Relaxed structures from a DFT study of N on O's site in amorphous In-Ga oxide (In:Ga = 1:5)

They can include metastable forms and reference structures, such as a clean host or a free molecule. Learned potentials proposed many of the starting structures, and made any amorphous part.

A periodic cell (Ga60In12NO107, charge +1), relaxed in r2SCAN:
180
Lattice="12.9709 0 0 0 12.9709 0 0 0 12.9709" pbc="T T T"
O 8.404 0.252 0.034
O 5.838 1.688 0.023
O 5.818 10.968 0.091
Ga 6.536 12.805 0.145
O 7.561 8.248 0.156
Ga 0.155 3.029 0.28
O 12.831 6.207 0.258
O 2.43 7.555 0.314
Ga 11.892 7.776 0.264
O 12.813 9.364 0.288
O 9.242 10.669 0.275
Ga 3.96 1.336 0.355
O 6.079 5.199 0.477
O 0.154 11.842 0.547
Ga 9.101 1.924 0.557
O 1.59 4.158 0.645
O 10.18 5.444 0.642
Ga 4.54 6.294 0.6
Ga 1.195 0.35 0.81
O 2.956 12.932 0.892
O 8.018 3.348 1.003
In 5.995 3.29 1.44
O 11.876 3.635 1.507
O 0.427 1.663 1.835
O 3.943 2.616 1.753
Ga 11.843 5.479 1.809
Ga 5.07 11.014 1.765
Ga 0.081 10.48 1.883
O 5.609 12.791 1.889
O 11.346 7.474 2.04
O 5.099 7.583 2.147
Ga 9.648 10.683 2.064
O 9.903 1.755 2.212
Ga 2.628 3.874 2.159
In 8.898 4.824 2.172
In 2.845 8.302 2.211
In 7.119 8.354 2.246
N 3.763 5.431 2.271
O 3.53 10.245 2.46
Ga 11.75 2.121 2.617
O 0.962 9.029 2.72
O 11.378 10.677 2.701
O 8.302 6.722 2.781
O 6.355 10.217 2.849
O 9.039 9.181 2.904
O 0.329 5.911 2.99
O 8.764 12.028 3.026
O 1.01 11.698 3.068
O 3.054 6.425 3.246
O 6.256 2.456 3.306
O 10.598 5.31 3.45
Ga 12.861 7.674 3.427
O 11.478 0.448 3.535
Ga 9.918 7.539 3.515
In 4.99 0.883 3.589
Ga 9.646 0.551 3.731
Ga 4.988 6.412 3.661
Ga 2.582 11.103 3.818
O 2.015 3.843 3.939
O 7.797 4.529 4.009
Ga 7.337 11.267 3.979
Ga 0.092 12.866 4.163
O 12.083 2.912 4.314
O 3.628 12.48 4.366
Ga 1.475 5.603 4.515
O 11.446 8.216 4.465
O 1.327 1.142 4.559
O 6.32 7.473 4.606
Ga 7.307 2.946 4.711
O 8.762 1.769 4.819
In 11.218 10.218 4.756
O 6.433 12.688 4.784
Ga 11.288 4.449 4.902
Ga 7.647 6.144 4.901
O 1.168 7.397 4.867
O 3.922 2.07 5.036
O 5.037 5.195 5.039
Ga 0.819 2.83 5.076
O 9.202 7.087 5.278
O 7.803 10.251 5.42
Ga 3.852 3.818 5.484
O 2.191 10.32 5.456
O 12.372 11.79 5.531
Ga 2.874 0.647 5.699
O 12.959 4.93 5.656
O 9.607 12.481 5.712
O 2.6 5.169 6.091
O 6.732 2.239 6.345
Ga 8.16 0.867 6.37
Ga 1.438 8.242 6.431
In 6.647 8.802 6.394
Ga 5.759 12.148 6.446
O 5.202 10.38 6.51
O 10.381 4.274 6.55
O 3.289 8.162 6.623
O 10.297 9.88 6.558
O 7.768 5.508 6.67
O 12.948 9.384 6.668
O 1.529 2.623 6.815
Ga 3.483 9.994 6.822
O 1.667 12.764 6.777
Ga 9.555 6.092 6.915
Ga 8.752 10.97 6.932
Ga 0.83 11.112 6.861
Ga 11.099 12.652 6.87
O 4.289 0.088 7.029
O 11.67 1.466 7.027
In 4.227 6.301 6.976
O 11.295 6.824 7.085
O 4.418 3.815 7.34
Ga 12.771 5.781 7.295
Ga 11.381 8.631 7.368
O 7.363 12.432 7.351
Ga 10.467 2.734 7.626
O 5.859 7.361 7.663
O 9.021 1.552 7.875
Ga 5.892 2.855 7.897
O 0.946 7.136 7.893
In 0.582 1.056 8.033
O 7.805 9.722 7.996
O 12.52 11.991 8.047
In 2.307 4.059 8.144
O 2.159 10.316 8.065
O 9.897 11.925 8.273
O 0.105 4.583 8.618
In 7.158 6.075 8.663
O 9.141 6.721 8.681
Ga 3.943 0.234 8.848
O 7.12 3.941 8.808
O 3.297 5.825 8.818
O 5.204 1.607 9.144
O 11.157 8.852 9.188
O 2.293 0.851 9.315
Ga 8.854 0.258 9.358
O 10.303 3.174 9.444
Ga 2.014 6.959 9.431
In 11.486 10.946 9.476
O 3.992 11.543 9.665
Ga 7.675 10.073 9.753
O 12.87 1.776 9.854
Ga 8.466 3.23 9.87
Ga 2.406 10.447 9.95
Ga 10.134 7.508 10.114
O 2.245 3.591 10.173
O 2.636 8.493 10.181
O 7.755 1.593 10.319
Ga 12.637 5.072 10.352
O 8.316 11.676 10.427
O 0.625 10.783 10.452
O 10.294 0.444 10.61
O 10.955 5.831 10.63
O 6.067 9.674 10.604
Ga 1.668 1.861 10.733
Ga 11.28 2.07 10.74
O 6.598 6.481 10.684
O 8.565 8.694 10.664
O 1.062 6.198 10.845
Ga 5.942 1.677 10.894
O 5.57 3.62 11.088
Ga 3.723 3.848 11.267
O 8.475 4.469 11.266
Ga 4.967 11.103 11.294
O 5.724 12.829 11.372
O 11.052 11.043 11.469
O 12.263 3.78 11.627
Ga 6.486 8.117 11.582
O 3.429 2.039 11.728
Ga 6.744 4.946 11.709
O 3.283 10.348 11.801
Ga 3.28 8.523 11.912
Ga 9.509 12.101 11.857
Ga 10.296 4.586 12.009
O 10.573 8.051 12.018
Ga 12.789 10.769 12.069
O 10.201 2.623 12.232
O 3.459 5.38 12.234
O 0.771 1.5 12.317
O 4.873 7.785 12.424
Ga 9.093 9.004 12.449
Ga 1.618 5.876 12.669

A periodic cell (Ga60In12NO107, charge +1), relaxed in HSE06:
180
Lattice="12.9709 0 0 0 12.9709 0 0 0 12.9709" pbc="T T T"
O 8.393 0.258 0.03
O 5.827 1.693 0.023
O 7.561 8.267 0.143
O 5.804 10.994 0.094
Ga 6.522 12.82 0.146
Ga 0.154 3.032 0.28
O 12.83 6.216 0.269
O 2.432 7.564 0.304
Ga 11.873 7.767 0.273
O 12.765 9.37 0.302
O 9.27 10.674 0.274
Ga 3.947 1.369 0.351
O 6.072 5.17 0.461
O 0.186 11.825 0.55
Ga 9.11 1.922 0.559
O 10.178 5.428 0.648
Ga 4.548 6.277 0.602
O 1.579 4.169 0.651
Ga 1.194 0.355 0.789
O 2.955 12.961 0.886
O 8.031 3.327 1.066
In 6.004 3.276 1.441
O 11.88 3.626 1.51
O 3.945 2.662 1.723
O 0.414 1.647 1.821
Ga 11.844 5.467 1.814
Ga 5.081 11.02 1.775
Ga 0.075 10.476 1.891
O 5.612 12.795 1.904
O 11.338 7.455 2.047
O 5.128 7.574 2.146
Ga 9.657 10.678 2.067
O 9.937 1.699 2.188
Ga 2.636 3.907 2.152
In 8.901 4.835 2.183
In 2.846 8.31 2.188
In 7.13 8.35 2.225
N 3.749 5.469 2.272
O 3.547 10.235 2.475
Ga 11.761 2.114 2.622
O 0.964 9.014 2.697
O 11.378 10.684 2.722
O 8.3 6.723 2.783
O 6.374 10.21 2.835
O 9.039 9.168 2.873
O 0.326 5.908 2.998
O 8.774 12.008 3.042
O 1.003 11.671 3.095
O 3.068 6.447 3.214
O 6.218 2.471 3.321
O 10.601 5.277 3.443
Ga 12.867 7.668 3.422
Ga 9.921 7.549 3.508
O 11.486 0.464 3.581
In 5.006 0.869 3.612
Ga 9.653 0.539 3.72
Ga 4.992 6.432 3.666
Ga 2.587 11.096 3.824
O 2.024 3.855 3.935
O 7.792 4.527 4.014
Ga 7.342 11.248 3.984
Ga 0.099 12.858 4.177
O 12.111 2.92 4.313
O 11.455 8.23 4.447
O 3.625 12.481 4.359
Ga 1.466 5.605 4.524
O 1.337 1.132 4.56
O 6.327 7.465 4.628
Ga 7.307 2.939 4.702
O 8.74 1.74 4.796
In 11.258 10.217 4.773
O 6.42 12.657 4.785
Ga 11.3 4.445 4.902
Ga 7.66 6.146 4.901
O 1.172 7.401 4.862
O 3.916 2.067 5.044
O 5.01 5.212 5.034
Ga 0.842 2.821 5.063
O 9.231 7.06 5.26
O 7.794 10.236 5.428
Ga 3.851 3.82 5.484
O 2.199 10.325 5.465
O 12.377 11.791 5.548
Ga 2.879 0.634 5.698
O 12.951 4.957 5.659
O 9.606 12.477 5.733
O 2.595 5.165 6.091
O 6.746 2.244 6.346
Ga 8.167 0.862 6.369
Ga 1.434 8.24 6.427
In 6.634 8.802 6.407
O 10.391 4.269 6.549
O 5.198 10.369 6.528
Ga 5.762 12.133 6.455
O 3.281 8.16 6.626
O 10.303 9.879 6.55
O 7.785 5.525 6.673
O 12.953 9.389 6.674
O 1.506 2.639 6.817
Ga 3.479 9.986 6.826
O 1.661 12.775 6.781
Ga 9.566 6.093 6.913
Ga 8.758 10.967 6.928
Ga 0.838 11.118 6.879
Ga 11.098 12.648 6.884
O 4.287 0.065 7.03
O 11.666 1.457 7.047
In 4.214 6.302 6.973
O 11.293 6.834 7.099
O 4.416 3.818 7.333
Ga 12.767 5.791 7.297
O 7.366 12.429 7.34
Ga 11.384 8.638 7.374
Ga 10.467 2.732 7.627
O 5.859 7.34 7.649
O 9.028 1.544 7.869
Ga 5.891 2.861 7.891
O 0.939 7.145 7.89
In 0.578 1.064 8.031
O 7.798 9.73 7.996
In 2.301 4.063 8.133
O 2.167 10.323 8.072
O 12.523 11.986 8.059
O 9.906 11.917 8.283
O 0.106 4.608 8.626
In 7.167 6.079 8.653
O 9.142 6.722 8.682
Ga 3.931 0.234 8.845
O 7.118 3.95 8.802
O 3.277 5.828 8.799
O 5.197 1.606 9.128
O 11.157 8.859 9.191
O 2.286 0.859 9.308
Ga 8.862 0.26 9.356
O 10.289 3.172 9.439
Ga 2 6.955 9.428
In 11.496 10.94 9.479
O 3.977 11.555 9.681
Ga 7.677 10.08 9.752
O 12.864 1.776 9.851
Ga 8.457 3.231 9.869
Ga 2.406 10.438 9.96
Ga 10.131 7.512 10.115
O 2.253 3.588 10.15
O 2.636 8.481 10.178
O 7.742 1.595 10.294
Ga 12.626 5.077 10.359
O 8.319 11.681 10.422
O 0.628 10.76 10.468
O 10.276 0.464 10.62
O 10.944 5.831 10.639
O 6.076 9.682 10.613
Ga 1.662 1.87 10.722
Ga 11.274 2.08 10.735
O 6.613 6.484 10.674
O 8.573 8.709 10.659
O 1.057 6.194 10.848
Ga 5.936 1.675 10.874
O 5.558 3.615 11.07
Ga 3.714 3.851 11.259
O 8.458 4.452 11.276
Ga 4.965 11.111 11.295
O 5.718 12.84 11.372
O 11.063 11.08 11.459
O 12.258 3.779 11.625
Ga 6.485 8.116 11.576
O 3.418 2.052 11.721
Ga 6.726 4.942 11.688
O 3.296 10.327 11.793
Ga 3.293 8.506 11.898
Ga 9.502 12.113 11.853
Ga 10.283 4.585 12.012
O 10.562 8.049 12.022
Ga 12.781 10.764 12.077
O 10.193 2.632 12.23
O 3.451 5.374 12.238
O 0.772 1.512 12.31
O 4.877 7.761 12.416
Ga 9.093 9.019 12.441
Ga 1.614 5.882 12.671

A periodic cell (Ga60In12NO107, net moment 1 μB), relaxed in r2SCAN:
180
Lattice="12.9709 0 0 0 12.9709 0 0 0 12.9709" pbc="T T T"
O 8.415 0.254 0.032
O 5.861 1.734 0.028
O 7.536 8.235 0.139
O 5.832 10.961 0.092
O 9.209 10.668 0.212
Ga 6.549 12.815 0.16
Ga 0.207 3.05 0.326
O 12.839 6.219 0.317
Ga 11.865 7.768 0.323
O 12.788 9.361 0.34
Ga 3.993 1.289 0.352
O 6.213 5.229 0.387
O 2.428 7.556 0.373
Ga 9.103 1.929 0.575
Ga 4.63 6.255 0.581
O 0.133 11.836 0.55
O 1.642 4.185 0.731
O 10.215 5.456 0.655
Ga 1.193 0.332 0.807
O 2.95 12.88 0.813
O 8.028 3.344 1.043
In 5.979 3.366 1.45
O 11.923 3.66 1.545
Ga 5.009 11.013 1.737
O 0.433 1.65 1.834
O 3.933 2.451 1.845
O 5.557 12.797 1.847
Ga 11.889 5.504 1.888
Ga 0.042 10.491 1.932
Ga 9.588 10.71 1.999
O 5.016 7.548 2.091
O 11.31 7.482 2.102
O 9.916 1.748 2.227
Ga 2.736 3.865 2.21
In 8.928 4.845 2.17
N 4.174 5.129 2.167
In 7.025 8.319 2.244
In 2.801 8.259 2.313
O 3.476 10.247 2.44
Ga 11.762 2.114 2.62
O 11.302 10.738 2.657
O 8.296 6.734 2.773
O 0.915 9.06 2.835
O 8.946 9.219 2.831
O 6.289 10.213 2.836
O 0.375 6.037 3.045
O 8.719 12.051 2.986
O 0.998 11.746 3.06
O 6.275 2.446 3.28
O 11.492 0.43 3.535
In 4.91 0.939 3.518
O 10.63 5.29 3.469
Ga 9.859 7.646 3.509
Ga 12.778 7.754 3.583
Ga 9.659 0.528 3.737
Ga 4.82 6.352 3.66
O 3.022 6.837 3.799
Ga 2.558 11.11 3.814
Ga 7.287 11.28 3.933
O 2.081 3.932 3.971
O 7.837 4.519 4.006
Ga 0.119 12.913 4.197
O 12.082 2.875 4.314
O 3.586 12.515 4.348
Ga 1.571 5.745 4.537
O 6.274 7.458 4.533
O 11.318 8.44 4.468
O 1.328 1.224 4.574
Ga 7.302 2.946 4.685
In 10.972 10.457 4.737
O 6.372 12.7 4.718
O 8.736 1.71 4.843
Ga 11.299 4.41 4.909
Ga 7.605 6.149 4.857
O 3.943 2.091 5.057
Ga 0.827 2.932 5.112
O 5.051 5.186 5.11
O 0.754 7.302 5.209
O 9.152 7.125 5.259
O 7.816 10.268 5.37
Ga 3.842 3.835 5.524
O 2.18 10.337 5.461
O 12.421 11.786 5.539
O 9.749 12.341 5.59
Ga 2.862 0.692 5.7
O 0.023 4.793 5.675
O 2.583 5.192 6.168
O 6.713 2.292 6.349
In 6.652 8.798 6.31
Ga 8.072 0.94 6.402
O 5.196 10.371 6.437
Ga 5.726 12.146 6.37
O 10.35 4.254 6.531
O 7.764 5.511 6.634
Ga 1.399 8.262 6.583
O 10.269 9.882 6.598
O 3.239 8.179 6.698
O 1.584 2.618 6.84
Ga 3.479 10.009 6.806
O 1.667 12.792 6.776
Ga 9.555 6.092 6.866
O 12.963 9.429 6.86
Ga 8.739 10.974 6.928
Ga 0.837 11.137 6.864
Ga 11.129 12.657 6.875
O 4.287 0.077 7.029
O 11.683 1.473 7.027
In 4.22 6.33 6.976
O 11.311 6.795 7.006
Ga 12.827 5.793 7.242
Ga 11.362 8.607 7.309
O 7.361 12.431 7.255
O 4.399 3.803 7.386
Ga 10.486 2.739 7.621
O 5.87 7.391 7.618
O 9.036 1.543 7.861
Ga 5.881 2.878 7.928
In 0.604 1.078 8.047
O 0.927 7.122 8.017
O 7.756 9.747 7.97
O 2.201 10.376 8.083
O 12.532 12.028 8.075
In 2.312 4.08 8.171
O 9.897 11.949 8.248
O 0.106 4.589 8.605
In 7.17 6.094 8.606
O 9.164 6.707 8.645
O 7.149 3.951 8.799
Ga 3.959 0.223 8.852
O 3.339 5.837 8.856
O 5.235 1.586 9.148
O 11.149 8.811 9.156
O 2.313 0.841 9.341
Ga 8.897 0.268 9.366
O 10.329 3.153 9.441
In 11.535 10.878 9.442
Ga 2.046 6.943 9.499
Ga 7.685 10.069 9.736
O 4.018 11.545 9.692
O 12.892 1.786 9.872
Ga 8.497 3.235 9.859
Ga 2.426 10.438 9.971
Ga 10.146 7.491 10.098
O 2.253 3.595 10.192
O 2.638 8.493 10.232
O 7.775 1.6 10.307
Ga 12.658 5.072 10.344
O 8.321 11.684 10.4
O 0.635 10.742 10.474
O 10.309 0.456 10.629
O 10.975 5.831 10.632
O 6.628 6.491 10.62
O 8.584 8.688 10.638
O 6.085 9.681 10.6
Ga 1.694 1.864 10.752
Ga 11.309 2.076 10.768
Ga 5.963 1.689 10.906
O 1.079 6.175 10.897
O 5.582 3.631 11.043
Ga 3.739 3.866 11.271
O 8.525 4.466 11.25
Ga 4.985 11.102 11.31
O 11.06 11.03 11.431
O 5.723 12.849 11.404
Ga 6.789 4.949 11.629
Ga 6.477 8.107 11.553
O 12.289 3.796 11.65
O 3.448 2.064 11.757
O 3.302 10.35 11.825
Ga 9.518 12.092 11.835
Ga 10.341 4.59 12.033
O 10.573 8.04 12.038
Ga 3.274 8.528 11.973
Ga 12.776 10.744 12.087
O 3.473 5.391 12.24
O 0.792 1.525 12.334
O 10.227 2.625 12.26
O 4.874 7.751 12.376
Ga 9.074 8.975 12.437
Ga 1.632 5.889 12.722

A periodic cell (Ga60In12NO107, net moment 1 μB), relaxed in HSE06:
180
Lattice="12.9709 0 0 0 12.9709 0 0 0 12.9709" pbc="T T T"
O 8.407 0.259 0.027
O 5.852 1.729 0.017
O 7.533 8.25 0.128
O 5.819 10.985 0.092
O 9.233 10.671 0.211
Ga 6.54 12.823 0.154
Ga 0.204 3.05 0.325
O 12.842 6.226 0.327
Ga 11.848 7.76 0.331
Ga 3.981 1.307 0.352
O 6.186 5.183 0.379
O 2.444 7.555 0.377
O 12.748 9.364 0.352
Ga 9.118 1.924 0.577
Ga 4.63 6.247 0.583
O 0.153 11.822 0.555
O 1.634 4.187 0.736
O 10.214 5.44 0.658
Ga 1.186 0.334 0.787
O 2.941 12.9 0.803
O 8.05 3.326 1.092
In 6.002 3.329 1.438
O 11.928 3.651 1.546
Ga 5.017 11.021 1.744
O 0.425 1.637 1.822
O 3.947 2.478 1.83
O 5.548 12.807 1.85
Ga 11.891 5.493 1.892
Ga 0.033 10.49 1.941
Ga 9.592 10.708 2.003
O 5.035 7.549 2.088
O 11.299 7.463 2.106
O 9.947 1.696 2.208
Ga 2.737 3.872 2.206
In 8.933 4.856 2.179
N 4.151 5.159 2.178
In 7.03 8.318 2.228
In 2.804 8.268 2.309
O 3.489 10.246 2.455
Ga 11.772 2.108 2.628
O 11.298 10.751 2.675
O 8.29 6.735 2.771
O 0.914 9.05 2.815
O 8.943 9.208 2.802
O 6.304 10.211 2.818
O 8.721 12.036 2.997
O 0.369 6.036 3.052
O 0.99 11.729 3.084
O 6.253 2.456 3.289
In 4.914 0.935 3.529
O 10.635 5.253 3.457
Ga 9.86 7.66 3.499
O 11.501 0.443 3.575
Ga 12.781 7.752 3.579
Ga 9.668 0.51 3.732
Ga 4.816 6.375 3.667
O 3.022 6.865 3.796
Ga 2.56 11.111 3.819
Ga 7.288 11.266 3.936
O 2.082 3.94 3.966
O 7.839 4.517 4.013
Ga 0.128 12.912 4.212
O 12.101 2.88 4.315
O 3.575 12.528 4.339
O 11.323 8.46 4.441
Ga 1.579 5.757 4.532
O 1.328 1.227 4.589
O 6.283 7.457 4.553
Ga 7.309 2.94 4.675
O 6.349 12.673 4.709
O 8.718 1.678 4.828
In 11.006 10.462 4.756
Ga 11.31 4.407 4.909
Ga 7.619 6.153 4.855
O 3.937 2.096 5.061
Ga 0.84 2.941 5.111
O 5.032 5.205 5.113
O 9.187 7.093 5.234
O 0.752 7.307 5.205
O 7.8 10.255 5.375
Ga 3.846 3.841 5.527
O 2.187 10.349 5.469
O 12.433 11.79 5.558
O 9.765 12.316 5.596
Ga 2.863 0.69 5.699
O 0.023 4.803 5.676
O 2.582 5.192 6.163
O 6.725 2.304 6.348
In 6.632 8.803 6.324
Ga 8.069 0.946 6.406
Ga 5.727 12.135 6.37
O 10.361 4.251 6.531
O 5.188 10.366 6.454
O 7.782 5.535 6.636
Ga 1.393 8.261 6.58
O 10.269 9.866 6.592
O 3.229 8.18 6.699
O 1.565 2.634 6.85
Ga 3.472 10.005 6.811
O 1.67 12.802 6.786
Ga 9.568 6.097 6.863
O 12.969 9.435 6.866
Ga 8.746 10.966 6.916
Ga 0.846 11.144 6.88
Ga 11.131 12.652 6.887
O 4.288 0.064 7.028
O 11.681 1.465 7.043
In 4.207 6.337 6.975
O 11.316 6.806 7.02
Ga 12.827 5.796 7.24
O 7.366 12.428 7.231
Ga 11.37 8.614 7.324
O 4.396 3.805 7.384
Ga 10.488 2.737 7.62
O 5.869 7.372 7.61
O 9.046 1.534 7.852
Ga 5.878 2.885 7.924
In 0.603 1.085 8.047
O 0.922 7.129 8.013
O 7.749 9.758 7.967
O 2.207 10.38 8.092
O 12.536 12.025 8.087
In 2.31 4.085 8.165
O 9.904 11.941 8.25
O 0.111 4.612 8.613
In 7.182 6.101 8.599
O 9.168 6.714 8.646
Ga 3.947 0.222 8.845
O 7.147 3.961 8.793
O 3.318 5.843 8.838
O 5.228 1.585 9.134
O 11.152 8.822 9.165
O 2.307 0.848 9.338
Ga 8.91 0.267 9.361
O 10.316 3.151 9.434
In 11.548 10.878 9.45
Ga 2.029 6.939 9.498
Ga 7.689 10.074 9.732
O 4.002 11.556 9.704
O 12.887 1.79 9.867
Ga 8.489 3.236 9.857
Ga 2.425 10.429 9.981
Ga 10.145 7.497 10.101
O 2.266 3.59 10.174
O 2.63 8.482 10.237
O 7.767 1.601 10.28
Ga 12.648 5.077 10.35
O 8.327 11.687 10.394
O 0.637 10.726 10.492
O 10.298 0.47 10.634
O 10.964 5.831 10.638
O 6.645 6.49 10.616
O 8.59 8.7 10.634
O 6.095 9.687 10.605
Ga 1.687 1.873 10.744
Ga 11.304 2.083 10.762
Ga 5.963 1.682 10.883
O 1.076 6.169 10.902
O 5.573 3.622 11.028
Ga 3.733 3.864 11.27
O 8.508 4.447 11.261
Ga 4.984 11.106 11.307
O 11.069 11.06 11.423
O 5.726 12.852 11.394
Ga 6.479 8.105 11.546
O 12.282 3.796 11.647
Ga 6.771 4.942 11.617
O 3.431 2.075 11.764
O 3.316 10.329 11.817
Ga 9.513 12.098 11.831
Ga 10.331 4.587 12.033
O 10.562 8.037 12.045
Ga 3.285 8.511 11.966
Ga 12.768 10.736 12.097
O 3.465 5.381 12.247
O 0.784 1.533 12.325
O 10.224 2.629 12.256
O 4.879 7.726 12.363
Ga 9.071 8.986 12.433
Ga 1.63 5.891 12.728

A periodic cell (Ga60In12NO107, charge -1), relaxed in r2SCAN:
180
Lattice="12.9709 0 0 0 12.9709 0 0 0 12.9709" pbc="T T T"
O 8.397 0.267 0.034
O 5.828 1.781 0.079
O 7.524 8.281 0.14
O 5.836 10.965 0.087
O 9.218 10.681 0.213
Ga 6.528 12.848 0.188
O 6.386 5.377 0.326
O 12.841 6.205 0.326
Ga 11.858 7.75 0.33
O 12.759 9.356 0.349
Ga 3.973 1.264 0.375
Ga 0.257 3.051 0.353
O 2.372 7.59 0.371
Ga 9.078 1.946 0.577
Ga 4.719 6.199 0.595
O 0.106 11.831 0.556
O 10.228 5.445 0.653
O 2.934 12.79 0.652
Ga 1.203 0.309 0.785
O 1.687 4.193 0.767
O 7.994 3.341 1.052
In 5.93 3.474 1.502
O 11.948 3.648 1.542
Ga 4.998 10.995 1.725
O 0.428 1.609 1.827
O 5.53 12.776 1.847
Ga 11.884 5.488 1.896
Ga 0.034 10.483 1.939
O 3.76 2.215 1.965
Ga 9.578 10.711 2.003
N 4.412 4.932 2.101
In 8.9 4.851 2.144
O 4.989 7.528 2.079
O 11.304 7.473 2.112
O 9.917 1.744 2.219
Ga 2.859 3.837 2.213
In 2.81 8.238 2.318
In 6.996 8.297 2.265
O 3.468 10.237 2.445
Ga 11.765 2.099 2.608
O 11.293 10.738 2.664
O 8.309 6.738 2.757
O 0.912 9.054 2.844
O 8.933 9.222 2.831
O 6.279 10.207 2.833
O 8.709 12.057 2.983
O 0.359 6.034 3.062
O 0.997 11.739 3.065
O 6.295 2.377 3.256
O 11.485 0.424 3.542
In 4.85 0.951 3.493
O 10.619 5.247 3.452
Ga 9.854 7.658 3.5
Ga 4.753 6.214 3.554
Ga 12.773 7.753 3.595
Ga 9.65 0.533 3.731
O 3.018 6.852 3.831
Ga 2.552 11.093 3.825
Ga 7.268 11.291 3.923
O 2.133 3.947 3.981
O 7.799 4.513 3.987
Ga 0.122 12.918 4.194
O 12.103 2.865 4.299
O 3.577 12.497 4.37
Ga 1.587 5.759 4.529
O 6.286 7.457 4.507
O 11.311 8.453 4.469
O 1.333 1.223 4.582
Ga 7.28 2.926 4.658
In 10.963 10.469 4.745
O 6.353 12.702 4.71
Ga 7.593 6.145 4.843
O 8.74 1.709 4.851
Ga 11.302 4.39 4.896
O 3.953 2.081 5.098
Ga 0.848 2.942 5.101
O 5.022 5.188 5.11
O 9.163 7.102 5.24
O 0.727 7.288 5.235
O 7.817 10.279 5.358
Ga 3.816 3.833 5.524
O 2.17 10.33 5.478
O 12.428 11.789 5.543
O 9.757 12.326 5.59
Ga 2.864 0.687 5.715
O 0.021 4.776 5.668
O 2.562 5.201 6.188
In 6.644 8.796 6.261
Ga 8.058 0.955 6.409
O 6.713 2.304 6.351
O 5.19 10.372 6.427
Ga 5.719 12.148 6.359
O 10.349 4.243 6.52
O 7.769 5.51 6.621
Ga 1.395 8.266 6.587
O 10.265 9.876 6.607
O 3.229 8.191 6.728
O 1.587 2.624 6.843
Ga 3.478 10.017 6.824
O 1.665 12.796 6.789
Ga 9.562 6.086 6.851
In 4.218 6.34 6.943
O 12.962 9.435 6.875
Ga 8.732 10.976 6.924
Ga 0.837 11.142 6.874
Ga 11.13 12.656 6.878
O 4.288 0.067 7.048
O 11.683 1.471 7.028
O 11.319 6.789 7.001
Ga 12.846 5.795 7.226
O 7.356 12.436 7.247
Ga 11.362 8.599 7.308
O 4.394 3.806 7.388
Ga 10.489 2.738 7.619
O 5.868 7.4 7.585
O 9.033 1.548 7.867
Ga 5.878 2.889 7.931
O 0.922 7.13 8.027
O 7.74 9.753 7.958
In 0.608 1.091 8.053
O 2.205 10.397 8.102
O 12.531 12.033 8.083
In 2.324 4.089 8.176
O 9.894 11.953 8.251
O 0.118 4.596 8.602
In 7.172 6.115 8.578
O 9.175 6.712 8.631
O 7.152 3.965 8.793
O 3.353 5.851 8.846
Ga 3.972 0.234 8.87
O 5.239 1.604 9.166
O 11.162 8.806 9.156
O 2.323 0.857 9.347
Ga 8.896 0.276 9.374
O 10.34 3.15 9.436
In 11.533 10.873 9.44
Ga 2.055 6.942 9.5
Ga 7.681 10.071 9.728
O 4.025 11.558 9.709
Ga 8.504 3.241 9.846
O 12.899 1.791 9.878
Ga 2.431 10.439 9.991
Ga 10.149 7.492 10.095
O 2.269 3.608 10.198
O 2.636 8.494 10.236
O 7.772 1.616 10.316
Ga 12.677 5.074 10.346
O 8.309 11.695 10.399
O 0.631 10.737 10.486
O 10.306 0.464 10.638
O 10.996 5.842 10.627
O 6.64 6.536 10.573
O 8.613 8.713 10.625
O 6.088 9.692 10.603
Ga 1.712 1.879 10.761
Ga 11.317 2.084 10.781
Ga 5.959 1.725 10.938
O 1.099 6.169 10.908
O 5.598 3.663 11.053
O 8.559 4.492 11.211
Ga 3.751 3.886 11.29
Ga 4.986 11.117 11.326
O 11.048 11.031 11.423
O 5.706 12.886 11.434
Ga 6.829 4.997 11.591
Ga 6.457 8.114 11.566
O 12.296 3.797 11.652
O 3.449 2.095 11.788
O 3.307 10.339 11.822
Ga 9.505 12.1 11.839
Ga 10.358 4.593 12.024
Ga 3.268 8.515 11.983
O 10.562 8.029 12.051
Ga 12.758 10.735 12.094
O 0.797 1.536 12.333
O 10.217 2.632 12.262
O 3.494 5.413 12.253
O 4.863 7.743 12.384
Ga 9.07 8.988 12.433
Ga 1.65 5.896 12.747
